Relaxed structures from a DFT study of gaseous GaCl(OH); name: chloro(hydroxo)gallium

They can include metastable forms and fragments. An ion may have rearranged or come apart. Learned potentials proposed many of the starting structures.

The neutral form of GaCl(OH) (1 Cl, 1 Ga, 1 H and 1 O atoms, doublet), relaxed in ωB97X-D3(BJ):
4
pbc="F F F"
Ga 0.301 0.283 -0.701
Cl -0.885 -0.98 -1.983
O 0.028 0.064 1.059
H 0.556 0.634 1.625

The cation of GaCl(OH) (1 Cl, 1 Ga, 1 H and 1 O atoms, charge +1, singlet), relaxed in ωB97X-D3(BJ):
4
pbc="F F F"
Ga -0.171 -0.16 -0.439
Cl -0.514 -0.689 -2.354
O -0.054 0.217 1.212
H 0.739 0.631 1.581

The anion of GaCl(OH) (1 Cl, 1 Ga, 1 H and 1 O atoms, charge -1, singlet), relaxed in ωB97X-D3(BJ):
4
pbc="F F F"
Ga 0.735 -0.915 -0.539
Cl -0.705 -1.131 1.427
O 0.292 0.895 -0.792
H -0.323 1.15 -0.096
